Relaxed structures from a DFT study of Co at the coincidence interface of Cu(001) with TiN(001)

They can include metastable forms and reference structures, such as a clean host or a free molecule. Learned potentials proposed many of the starting structures, and made any amorphous part.

A periodic cell (CoCu107, net moment 1.8 μB), relaxed in r2SCAN:
108
Lattice="10.727 0 0 0 10.727 0 0 0 10.727" pbc="T T T"
Cu 3.577 0 0
Co 7.151 0 0
Cu 10.724 -0.001 0
Cu 1.787 1.787 0
Cu 5.361 1.789 0
Cu 8.94 1.789 0
Cu 0 3.576 0
Cu 3.574 3.576 0
Cu 7.151 3.574 0
Cu 1.787 5.363 0
Cu 5.364 5.363 0
Cu 8.938 5.363 0
Cu 0 7.15 0
Cu 3.574 7.15 0
Cu 7.151 7.153 0
Cu 1.787 8.94 0
Cu 5.362 8.937 0
Cu 8.94 8.937 0
Cu 1.787 0 1.787
Cu 5.362 0 1.789
Cu 8.94 0 1.789
Cu 0 1.788 1.788
Cu 3.574 1.788 1.789
Cu 7.15 1.789 1.789
Cu 1.787 3.576 1.788
Cu 5.362 3.577 1.789
Cu 8.939 3.577 1.789
Cu -0.001 5.363 1.788
Cu 3.574 5.363 1.788
Cu 7.151 5.363 1.787
Cu 5.362 7.15 1.789
Cu 8.939 7.149 1.789
Cu 1.787 7.151 1.788
Cu 0 8.938 1.789
Cu 3.574 8.938 1.788
Cu 7.151 8.937 1.79
Cu 0 0 3.576
Cu 3.574 0 3.577
Cu 7.151 0 3.574
Cu 1.787 1.788 3.576
Cu 5.362 1.788 3.577
Cu 8.939 1.788 3.577
Cu -0.001 3.575 3.576
Cu 3.575 3.575 3.576
Cu 7.151 3.576 3.576
Cu 1.787 5.363 3.576
Cu 5.363 5.363 3.576
Cu 8.939 5.363 3.576
Cu -0.001 7.151 3.576
Cu 3.575 7.151 3.576
Cu 7.151 7.15 3.577
Cu 1.787 8.939 3.576
Cu 5.362 8.938 3.577
Cu 8.939 8.938 3.577
Cu 1.787 0 5.364
Cu 5.363 0 5.364
Cu 8.938 0 5.363
Cu -0.001 1.788 5.363
Cu 3.575 1.788 5.364
Cu 7.151 1.787 5.363
Cu 1.787 3.576 5.364
Cu 5.363 3.576 5.363
Cu 8.939 3.576 5.364
Cu 0 5.363 5.364
Cu 3.575 5.363 5.364
Cu 7.151 5.363 5.364
Cu 1.787 7.151 5.364
Cu 5.363 7.151 5.363
Cu 8.938 7.151 5.364
Cu -0.001 8.939 5.364
Cu 3.575 8.939 5.364
Cu 7.151 8.939 5.364
Cu 8.939 8.938 7.15
Cu 0 0 7.15
Cu 3.575 -0.001 7.151
Cu 7.151 0 7.154
Cu 1.787 1.788 7.151
Cu 5.363 1.788 7.15
Cu 8.939 1.788 7.15
Cu -0.001 3.575 7.151
Cu 3.575 3.575 7.151
Cu 7.151 3.576 7.15
Cu 1.787 5.363 7.151
Cu 5.363 5.363 7.151
Cu 8.938 5.363 7.151
Cu -0.001 7.151 7.152
Cu 3.575 7.151 7.151
Cu 7.151 7.15 7.151
Cu 1.788 8.939 7.152
Cu 5.363 8.938 7.15
Cu 1.787 0 8.94
Cu 5.362 -0.001 8.938
Cu 8.94 0 8.938
Cu 0.001 1.788 8.939
Cu 3.574 1.788 8.938
Cu 7.151 1.789 8.938
Cu 1.787 3.576 8.939
Cu 5.362 3.577 8.938
Cu 8.939 3.577 8.938
Cu 0 5.363 8.939
Cu 3.575 5.363 8.939
Cu 7.151 5.363 8.94
Cu 5.362 7.15 8.938
Cu 8.94 7.15 8.938
Cu 1.787 7.151 8.939
Cu 0 8.938 8.938
Cu 3.574 8.938 8.939
Cu 7.151 8.937 8.938

A periodic cell (CoCu108, net moment 1.8 μB), relaxed in r2SCAN:
109
Lattice="10.727 0 0 0 10.727 0 0 0 10.727" pbc="T T T"
Cu 0.066 0.007 0.066
Cu 3.5 0.022 0.068
Cu 5.391 0.008 1.783
Cu 8.908 0.019 1.783
Cu 7.142 1.816 1.783
Cu 10.501 1.931 1.77
Cu 3.894 1.965 1.761
Cu 1.793 3.575 1.791
Cu 5.454 3.687 1.784
Cu 8.87 3.653 1.783
Cu 3.575 5.383 1.787
Cu 7.157 5.387 1.786
Cu 10.724 5.38 1.786
Cu 5.43 7.102 1.786
Cu 8.863 7.095 1.786
Cu 1.782 7.194 1.783
Cu 3.806 8.817 1.787
Cu 10.458 8.807 1.791
Cu 7.152 8.944 1.786
Cu 1.756 9.717 1.761
Co 1.872 1.092 1.865
Cu 0.067 0.021 3.5
Cu 3.504 0.028 3.503
Cu 7.151 0.016 3.58
Cu 5.399 1.804 3.616
Cu 8.912 1.804 3.6
Cu 3.6 3.614 3.601
Cu 7.154 3.595 3.602
Cu 10.694 3.622 3.599
Cu 1.787 5.382 3.575
Cu 5.378 5.379 3.6
Cu 8.921 5.379 3.599
Cu 3.601 7.136 3.602
Cu 10.698 7.136 3.603
Cu 7.147 7.164 3.602
Cu 5.389 8.957 3.607
Cu 8.901 8.955 3.613
Cu 1.789 8.818 3.81
Cu 1.759 1.963 3.89
Cu 1.783 0.009 5.391
Cu 5.353 0.015 5.353
Cu 8.944 0.014 5.351
Cu 3.614 1.805 5.399
Cu 7.153 1.793 5.379
Cu 10.668 1.805 5.413
Cu 5.38 3.591 5.38
Cu 8.919 3.592 5.378
Cu 3.6 5.379 5.379
Cu 7.149 5.382 5.379
Cu 10.698 5.382 5.379
Cu 1.786 7.102 5.431
Cu 5.376 7.17 5.376
Cu 8.92 7.17 5.377
Cu 3.608 8.957 5.391
Cu 7.147 8.966 5.377
Cu 10.692 8.954 5.389
Cu 1.784 3.686 5.454
Cu 3.579 0.016 7.15
Cu 7.148 0.013 7.148
Cu 1.783 1.816 7.143
Cu 5.378 5.382 7.148
Cu 8.919 5.381 7.15
Cu 3.601 7.164 7.147
Cu 7.148 7.175 7.148
Cu 10.697 7.164 7.147
Cu 5.377 8.966 7.147
Cu 8.92 8.965 7.147
Cu 10.716 0.011 7.15
Cu 5.378 1.792 7.152
Cu 8.916 1.791 7.154
Cu 3.601 3.595 7.154
Cu 7.151 3.588 7.151
Cu 10.694 3.6 7.155
Cu 1.786 5.387 7.157
Cu 1.786 8.944 7.151
Cu 1.783 0.018 8.908
Cu 5.351 0.014 8.944
Cu 8.947 0.012 8.947
Cu 3.599 1.803 8.911
Cu 7.155 1.792 8.915
Cu 10.688 1.801 8.903
Cu 5.378 3.592 8.918
Cu 8.923 3.591 8.923
Cu 1.783 3.654 8.869
Cu 3.598 5.378 8.919
Cu 7.15 5.381 8.918
Cu 10.7 5.381 8.921
Cu 1.786 7.096 8.863
Cu 5.377 7.17 8.919
Cu 8.92 7.169 8.92
Cu 3.612 8.956 8.9
Cu 7.147 8.965 8.919
Cu 10.689 8.951 8.904
Cu 1.767 1.93 10.497
Cu 1.794 8.808 10.46
Cu 7.15 0.011 10.715
Cu 5.412 1.805 10.667
Cu 8.905 1.802 10.689
Cu 3.597 3.62 10.693
Cu 7.154 3.6 10.694
Cu 10.699 3.627 10.698
Cu 1.786 5.381 10.724
Cu 5.378 5.381 10.696
Cu 8.922 5.381 10.7
Cu 3.603 7.135 10.696
Cu 10.697 7.138 10.696
Cu 7.147 7.164 10.696
Cu 5.388 8.954 10.692
Cu 8.904 8.951 10.687

A periodic cell (CoCu104N36Ti36, net moment 1.6 μB), relaxed in r2SCAN with the first 31 atoms held:
177
Lattice="-7.5849 5.0566 0 -5.0566 -7.5849 0 3.7924 -2.5283 23.6599" pbc="T T T"
Ti -2.956 -7.203 19.231
Ti -5.434 -5.484 19.231
N -3.381 -5.057 19.236
Ti -1.305 -4.626 19.229
Ti -8.009 -3.838 19.235
Ti -3.754 -2.96 19.229
N -1.678 -2.529 19.236
Ti 0.374 -2.102 19.231
N 2.525 -1.682 19.234
Ti -2.104 -0.383 19.231
N -0.001 -0.001 19.191
Ti -4.635 1.309 19.235
N -2.529 1.681 19.234
N -0.866 -6.723 19.313
N 0.861 -4.191 19.315
N -5.921 -3.395 19.315
Ti -6.322 -1.265 19.269
N -4.193 -0.863 19.313
Cu -1.182 -6.408 21.412
Cu 1.172 -3.877 21.412
Cu -6.232 -3.709 21.412
Cu -3.877 -1.178 21.412
Cu -6.346 -6.317 21.674
Cu -3.788 -6.297 21.678
Cu -1.272 -1.289 21.678
Cu 1.286 -1.269 21.674
Cu -1.25 -8.886 21.751
Cu -3.756 -3.778 21.751
Cu -1.303 -3.808 21.751
Cu -3.809 1.3 21.751
Cu -6.322 -1.265 21.855
Cu -10.117 -3.8 1.542
Cu -7.591 -3.791 1.542
Cu -5.053 1.256 1.542
Cu -2.528 1.266 1.543
Cu -5.068 -6.329 1.551
Cu -5.051 -3.804 1.565
Cu -2.53 -3.795 1.56
Cu -10.102 -1.259 1.566
Cu -7.585 -1.278 1.558
Cu -5.059 -1.256 1.558
Cu -2.542 -1.274 1.566
Cu -7.593 1.27 1.566
Cu -7.577 3.795 1.55
Cu -6.33 -5.06 3.332
Cu -11.373 -2.529 3.341
Cu -8.857 -2.543 3.35
Cu -6.322 -2.535 3.345
Cu -6.32 -0.002 3.347
Cu -1.272 -0.008 3.343
Cu -6.315 2.525 3.331
Cu -3.794 2.524 3.332
Cu -3.794 -5.066 3.353
Cu -3.796 -2.53 3.357
Cu -1.266 -2.525 3.353
Cu -8.847 -0.005 3.357
Cu -3.787 0.007 3.35
Cu -5.077 -6.324 5.116
Cu -10.114 -3.823 5.142
Cu -7.593 -3.82 5.132
Cu -5.08 -3.81 5.126
Cu -2.529 -3.797 5.133
Cu -10.125 -1.283 5.147
Cu -7.586 -1.279 5.123
Cu -5.056 -1.26 5.128
Cu 0.019 -1.269 5.117
Cu -7.564 1.274 5.124
Cu -5.053 1.284 5.132
Cu -2.531 1.285 5.14
Cu -2.519 -1.254 5.152
Cu -3.818 -7.654 6.911
Cu -3.862 -5.09 6.902
Cu -8.846 -2.584 6.891
Cu -6.326 -2.556 6.898
Cu -3.806 -2.555 6.882
Cu -1.19 -2.507 6.904
Cu -8.835 0.012 6.877
Cu -6.321 0.017 6.9
Cu -3.8 0.049 6.89
Cu -1.239 0.06 6.908
Cu -6.366 -5.061 7.002
Cu -6.278 2.521 7.008
Cu -3.795 2.523 7.035
Cu -2.549 -6.431 8.503
Cu -2.525 -3.797 8.548
Cu -2.51 -1.162 8.494
Cu -5.062 -1.37 8.624
Cu -7.58 -1.175 8.63
Cu -7.597 -3.686 8.72
Cu -5.048 1.138 8.727
Cu -5.109 -6.346 8.778
Cu -5.037 -3.858 8.823
Cu 0.047 -1.249 8.779
Cu -7.597 1.317 8.834
Cu -10.032 -4.031 9.209
Cu -2.617 1.483 9.202
Cu -3.39 -5.151 10.272
Cu -1.685 -2.424 10.278
Cu -6.315 -2.509 10.431
Cu -8.895 -2.024 10.392
Cu -3.742 -0.54 10.398
Cu -6.303 -0.071 10.446
Cu -3.785 -7.505 10.567
Cu -1.276 -0.082 10.572
Cu -5.711 -5.239 10.959
Cu -1.094 -4.654 10.985
Cu 0.653 -2.355 10.954
Cu -8.025 -4.16 11.058
Co -3.932 -2.93 11.053
Cu -4.62 1.612 11.06
Ti -3.366 -5.103 12.936
Ti -1.678 -2.479 12.941
Ti -5.056 -7.583 12.992
N -2.964 -7.169 12.972
N -5.49 -5.473 12.984
N -1.25 -4.645 12.985
Ti -10.126 -4.137 13
N -8.015 -3.793 13.015
Ti -5.915 -3.345 12.998
N -3.803 -2.947 12.986
N 0.432 -2.119 12.977
Ti -8.376 -1.677 12.981
N -6.326 -1.26 13.021
Ti -4.269 -0.843 12.963
N -2.086 -0.412 12.981
Ti -6.732 0.818 13.019
N -4.624 1.26 13.017
Ti -2.513 1.606 13.001
N -3.37 -5.056 15.012
Ti -3.783 -2.954 15.034
N -1.688 -2.529 15.014
N -8.426 -1.683 15.05
N -4.217 -0.848 15.047
N 0.001 -0.001 15.025
N -2.525 1.682 15.034
N -5.06 3.374 15.033
Ti -2.938 -7.153 15.082
Ti -5.474 -5.467 15.062
Ti -1.278 -4.629 15.062
Ti -8.011 -3.801 15.069
N -5.898 -3.372 15.054
Ti 0.418 -2.113 15.063
Ti -6.319 -1.268 15.116
Ti -2.12 -0.436 15.083
N -6.742 0.843 15.06
Ti -4.63 1.271 15.069
Ti -2.534 -9.262 17.157
N -2.948 -7.163 17.191
Ti -0.836 -6.738 17.186
N -5.475 -5.476 17.184
Ti -3.366 -5.067 17.161
N -1.264 -4.634 17.186
Ti 0.84 -4.224 17.182
N -8.003 -3.792 17.196
Ti -5.901 -3.364 17.188
N -3.795 -2.951 17.179
Ti -1.692 -2.52 17.16
N 0.416 -2.109 17.184
N -6.321 -1.265 17.235
Ti -4.221 -0.846 17.19
N -2.111 -0.422 17.191
Ti -0.003 0.001 17.154
N -4.639 1.263 17.197
Ti -2.522 1.674 17.158
Cu -2.514 -7.562 23.396
Cu 0.002 -7.612 23.435
Cu -2.508 -5.087 23.439
Cu -0.028 -5.062 23.433
Cu -7.553 -5.036 23.435
Cu -5.081 -5.043 23.397
Cu 2.492 -2.553 23.433
Cu -5.033 -2.527 23.433
Cu -2.552 -2.501 23.438
Cu 0.022 -2.545 23.397
Cu -5.061 0.022 23.436
Cu -2.546 -0.027 23.396
Cu -0.002 -0.002 23.422

A periodic cell (CoCu104N36Ti36, net moment 1.4 μB), relaxed in r2SCAN with the first 31 atoms held:
177
Lattice="-7.5849 5.0566 0 -5.0566 -7.5849 0 3.7924 -2.5283 23.6599" pbc="T T T"
Ti -2.956 -7.203 19.231
Ti -5.434 -5.484 19.231
N -3.381 -5.057 19.236
Ti -1.305 -4.626 19.229
Ti -8.009 -3.838 19.235
Ti -3.754 -2.96 19.229
N -1.678 -2.529 19.236
Ti 0.374 -2.102 19.231
N 2.525 -1.682 19.234
Ti -2.104 -0.383 19.231
N -0.001 -0.001 19.191
Ti -4.635 1.309 19.235
N -2.529 1.681 19.234
N -0.866 -6.723 19.313
N 0.861 -4.191 19.315
N -5.921 -3.395 19.315
Ti -6.322 -1.265 19.269
N -4.193 -0.863 19.313
Cu -1.182 -6.408 21.412
Cu 1.172 -3.877 21.412
Cu -6.232 -3.709 21.412
Cu -3.877 -1.178 21.412
Cu -6.346 -6.317 21.674
Cu -3.788 -6.297 21.678
Cu -1.272 -1.289 21.678
Cu 1.286 -1.269 21.674
Cu -1.25 -8.886 21.751
Cu -3.756 -3.778 21.751
Cu -1.303 -3.808 21.751
Cu -3.809 1.3 21.751
Cu -6.322 -1.265 21.855
Cu -10.118 -3.799 1.543
Cu -7.593 -3.79 1.543
Cu -5.054 1.258 1.545
Cu -2.528 1.268 1.543
Cu -5.068 -6.328 1.553
Cu -5.052 -3.803 1.566
Cu -2.531 -3.795 1.563
Cu -10.103 -1.259 1.568
Cu -7.586 -1.278 1.558
Cu -5.06 -1.255 1.56
Cu -2.543 -1.273 1.569
Cu -7.593 1.27 1.569
Cu -7.578 3.796 1.553
Cu -6.332 -5.058 3.333
Cu -11.372 -2.529 3.345
Cu -6.326 -2.534 3.348
Cu -6.322 -0.002 3.349
Cu -1.273 -0.005 3.344
Cu -6.315 2.526 3.334
Cu -3.795 2.527 3.335
Cu -3.797 -5.065 3.355
Cu -8.858 -2.542 3.353
Cu -3.799 -2.53 3.359
Cu -1.267 -2.525 3.355
Cu -8.848 -0.006 3.359
Cu -3.788 0.011 3.352
Cu -5.078 -6.321 5.117
Cu -10.114 -3.822 5.147
Cu -7.593 -3.818 5.139
Cu -5.081 -3.808 5.13
Cu -2.531 -3.797 5.133
Cu -7.589 -1.276 5.132
Cu -5.058 -1.26 5.125
Cu -2.522 -1.254 5.15
Cu 0.016 -1.27 5.118
Cu -7.567 1.273 5.129
Cu -5.056 1.285 5.136
Cu -2.532 1.288 5.145
Cu -10.126 -1.28 5.151
Cu -3.822 -7.649 6.907
Cu -3.864 -5.087 6.912
Cu -8.846 -2.583 6.893
Cu -6.325 -2.551 6.905
Cu -3.807 -2.552 6.886
Cu -1.2 -2.508 6.908
Cu -8.841 0.016 6.888
Cu -6.322 0.015 6.907
Cu -3.804 0.046 6.887
Cu -1.241 0.06 6.905
Cu -6.369 -5.057 7.009
Cu -6.28 2.523 7.008
Cu -3.794 2.523 7.042
Cu -2.549 -6.438 8.506
Cu -2.514 -1.151 8.496
Cu -2.533 -3.797 8.572
Cu -5.062 -1.368 8.644
Cu -7.585 -1.174 8.638
Cu -7.602 -3.68 8.739
Cu -5.047 1.139 8.726
Cu -5.115 -6.343 8.778
Cu -5.05 -3.852 8.824
Cu 0.048 -1.247 8.773
Cu -7.6 1.318 8.826
Cu -10.015 -4.04 9.218
Cu -2.629 1.522 9.25
Cu -3.404 -5.18 10.278
Cu -1.67 -2.404 10.271
Cu -8.905 -2.023 10.406
Cu -3.73 -0.505 10.398
Cu -6.305 -0.055 10.444
Cu -6.348 -2.499 10.456
Cu -3.784 -7.529 10.562
Cu -1.265 -0.062 10.564
Cu -5.746 -5.193 10.947
Cu -1.102 -4.644 10.974
Cu -3.959 -2.932 10.97
Cu 0.651 -2.372 10.952
Cu -4.618 1.625 11.064
Co -8.055 -4.112 11.158
N -2.967 -7.168 12.978
N -5.477 -5.476 12.985
Ti -3.369 -5.101 12.954
N -1.254 -4.643 12.977
Ti -10.131 -4.135 12.975
N -8.014 -3.801 13.01
Ti -5.89 -3.344 13.011
N -3.8 -2.943 12.976
Ti -1.692 -2.494 12.955
N 0.435 -2.118 12.979
Ti -8.374 -1.663 12.975
N -6.317 -1.262 13.017
Ti -4.263 -0.848 12.986
N -2.09 -0.418 12.976
Ti -0.003 0.003 12.992
Ti -6.724 0.819 13.019
N -4.632 1.252 13.027
Ti -2.517 1.617 12.963
N -3.37 -5.058 15.016
N -10.115 -4.209 15.028
Ti -8.01 -3.799 15.038
N -1.687 -2.53 15.014
N -8.425 -1.685 15.048
N -4.215 -0.846 15.05
N -0.001 -0.002 15.024
N -2.527 1.682 15.026
Ti -2.939 -7.156 15.083
Ti -5.483 -5.47 15.065
Ti -1.272 -4.633 15.064
N -5.899 -3.372 15.058
Ti -3.784 -2.956 15.066
Ti 0.418 -2.115 15.064
Ti -6.322 -1.267 15.118
Ti -2.115 -0.432 15.08
N -6.742 0.842 15.06
Ti -4.627 1.277 15.072
Ti -2.535 -9.263 17.163
N -2.948 -7.165 17.191
Ti -0.838 -6.743 17.185
N -5.476 -5.477 17.184
Ti -3.368 -5.068 17.157
N -1.264 -4.636 17.188
Ti 0.844 -4.222 17.183
N -8.005 -3.792 17.186
Ti -5.899 -3.365 17.185
N -3.794 -2.951 17.189
Ti -1.691 -2.52 17.156
N 0.418 -2.109 17.184
N -6.321 -1.265 17.236
Ti -4.221 -0.844 17.184
N -2.111 -0.42 17.191
Ti 0 0.001 17.152
N -4.638 1.264 17.197
Ti -2.525 1.676 17.164
Cu -2.514 -7.562 23.397
Cu 0.001 -7.611 23.435
Cu -2.508 -5.087 23.439
Cu -0.028 -5.061 23.434
Cu -7.553 -5.035 23.435
Cu -5.082 -5.043 23.398
Cu 2.493 -2.553 23.435
Cu -5.033 -2.526 23.435
Cu -2.552 -2.501 23.439
Cu 0.021 -2.545 23.398
Cu -5.062 0.023 23.437
Cu -2.547 -0.026 23.398
Cu -0.002 -0.001 23.422

A periodic cell (CoCu104N36Ti36, net moment 1.6 μB), relaxed in r2SCAN with the first 31 atoms held:
177
Lattice="-7.5849 5.0566 0 -5.0566 -7.5849 0 3.7924 -2.5283 23.6599" pbc="T T T"
Ti -2.956 -7.203 19.231
Ti -5.434 -5.484 19.231
N -3.381 -5.057 19.236
Ti -1.305 -4.626 19.229
Ti -8.009 -3.838 19.235
Ti -3.754 -2.96 19.229
N -1.678 -2.529 19.236
Ti 0.374 -2.102 19.231
N 2.525 -1.682 19.234
Ti -2.104 -0.383 19.231
N -0.001 -0.001 19.191
Ti -4.635 1.309 19.235
N -2.529 1.681 19.234
N -0.866 -6.723 19.313
N 0.861 -4.191 19.315
N -5.921 -3.395 19.315
Ti -6.322 -1.265 19.269
N -4.193 -0.863 19.313
Cu -1.182 -6.408 21.412
Cu 1.172 -3.877 21.412
Cu -6.232 -3.709 21.412
Cu -3.877 -1.178 21.412
Cu -6.346 -6.317 21.674
Cu -3.788 -6.297 21.678
Cu -1.272 -1.289 21.678
Cu 1.286 -1.269 21.674
Cu -1.25 -8.886 21.751
Cu -3.756 -3.778 21.751
Cu -1.303 -3.808 21.751
Cu -3.809 1.3 21.751
Cu -6.322 -1.265 21.855
Cu -10.12 -3.798 1.542
Cu -7.594 -3.789 1.543
Cu -5.056 1.258 1.543
Cu -2.531 1.268 1.543
Cu -5.07 -6.327 1.551
Cu -5.053 -3.802 1.567
Cu -2.532 -3.794 1.56
Cu -10.105 -1.257 1.568
Cu -7.588 -1.277 1.559
Cu -5.061 -1.253 1.559
Cu -2.545 -1.272 1.568
Cu -7.596 1.272 1.566
Cu -7.58 3.796 1.551
Cu -6.334 -5.058 3.332
Cu -11.378 -2.527 3.342
Cu -6.327 -2.531 3.345
Cu -6.324 0.002 3.347
Cu -1.275 -0.005 3.343
Cu -6.319 2.527 3.332
Cu -3.8 2.527 3.333
Cu -3.798 -5.063 3.355
Cu -8.862 -2.541 3.352
Cu -3.799 -2.527 3.357
Cu -1.269 -2.524 3.354
Cu -8.85 -0.002 3.358
Cu -3.791 0.011 3.354
Cu -5.082 -6.319 5.117
Cu -10.12 -3.821 5.144
Cu -7.596 -3.816 5.132
Cu -5.085 -3.806 5.126
Cu -2.533 -3.794 5.132
Cu -10.131 -1.28 5.148
Cu -7.591 -1.273 5.125
Cu -5.062 -1.257 5.127
Cu 0.012 -1.268 5.119
Cu -7.569 1.276 5.13
Cu -5.059 1.287 5.139
Cu -2.537 1.291 5.142
Cu -2.525 -1.251 5.152
Cu -3.828 -7.648 6.905
Cu -3.868 -5.083 6.907
Cu -8.848 -2.579 6.886
Cu -6.331 -2.55 6.904
Cu -3.812 -2.551 6.881
Cu -1.202 -2.503 6.908
Cu -8.846 0.017 6.882
Cu -6.327 0.015 6.905
Cu -3.804 0.051 6.892
Cu -1.248 0.065 6.907
Cu -6.371 -5.054 7.007
Cu -6.286 2.526 7.014
Cu -3.799 2.529 7.036
Cu -2.556 -6.437 8.495
Cu -2.516 -1.159 8.5
Cu -2.538 -3.792 8.564
Cu -5.067 -1.364 8.631
Cu -7.594 -1.167 8.642
Cu -7.61 -3.676 8.725
Cu -5.05 1.148 8.722
Cu -5.115 -6.342 8.775
Cu -5.054 -3.855 8.833
Cu 0.043 -1.246 8.778
Cu -7.604 1.324 8.826
Cu -10.049 -4.042 9.231
Cu -2.614 1.493 9.201
Cu -3.381 -5.179 10.277
Cu -1.664 -2.421 10.274
Cu -6.348 -2.469 10.441
Cu -8.928 -2.029 10.4
Cu -3.746 -0.512 10.392
Cu -6.303 -0.03 10.435
Cu -3.81 -7.525 10.568
Cu -1.285 -0.077 10.582
Cu -5.703 -5.234 10.96
Cu -1.086 -4.656 10.985
Cu -3.97 -2.938 10.974
Co 0.634 -2.361 11.02
Cu -8.01 -4.155 11.062
Cu -4.614 1.627 11.061
Ti -1.699 -2.488 12.936
Ti -5.055 -7.575 12.981
N -2.958 -7.166 12.981
N -5.485 -5.469 12.982
Ti -3.36 -5.101 12.954
N -1.256 -4.651 12.985
Ti -10.12 -4.134 12.983
N -8.015 -3.794 13.017
Ti -5.907 -3.35 13.021
N -3.798 -2.944 12.976
N 0.438 -2.122 12.979
Ti -8.374 -1.68 12.983
N -6.318 -1.266 13.016
Ti -4.261 -0.851 12.984
N -2.093 -0.416 12.975
Ti -6.726 0.818 12.995
N -4.615 1.258 13.02
Ti -2.516 1.604 13.001
N -3.367 -5.057 15.016
N -10.116 -4.211 15.03
N -1.686 -2.53 15.011
Ti 0.419 -2.115 15.039
N -4.215 -0.847 15.049
N 0.001 -0.003 15.021
N -2.525 1.68 15.035
Ti -2.94 -7.157 15.083
Ti -5.474 -5.473 15.064
Ti -1.266 -4.627 15.061
Ti -8.008 -3.802 15.07
N -5.897 -3.373 15.058
Ti -3.783 -2.955 15.063
N -8.424 -1.684 15.051
Ti -6.321 -1.265 15.118
Ti -2.111 -0.435 15.081
N -6.74 0.843 15.055
Ti -4.635 1.273 15.069
Ti -2.534 -9.263 17.16
N -2.947 -7.165 17.193
Ti -0.838 -6.739 17.185
N -5.474 -5.477 17.184
Ti -3.363 -5.067 17.157
N -1.263 -4.634 17.186
Ti 0.842 -4.222 17.188
N -8.004 -3.793 17.197
Ti -5.9 -3.364 17.181
N -3.793 -2.952 17.188
Ti -1.692 -2.521 17.16
N 0.418 -2.11 17.175
N -6.321 -1.264 17.235
Ti -4.219 -0.845 17.184
N -2.11 -0.422 17.191
Ti -0.001 -0.001 17.155
N -4.639 1.264 17.197
Ti -2.525 1.673 17.159
Cu -2.515 -7.561 23.397
Cu 0 -7.611 23.434
Cu -2.509 -5.086 23.44
Cu -0.029 -5.061 23.434
Cu -7.554 -5.035 23.435
Cu -5.083 -5.042 23.398
Cu 2.492 -2.552 23.435
Cu -5.034 -2.526 23.434
Cu -2.553 -2.5 23.44
Cu 0.02 -2.544 23.397
Cu -5.063 0.024 23.436
Cu -2.547 -0.026 23.397
Cu -0.003 -0.001 23.422
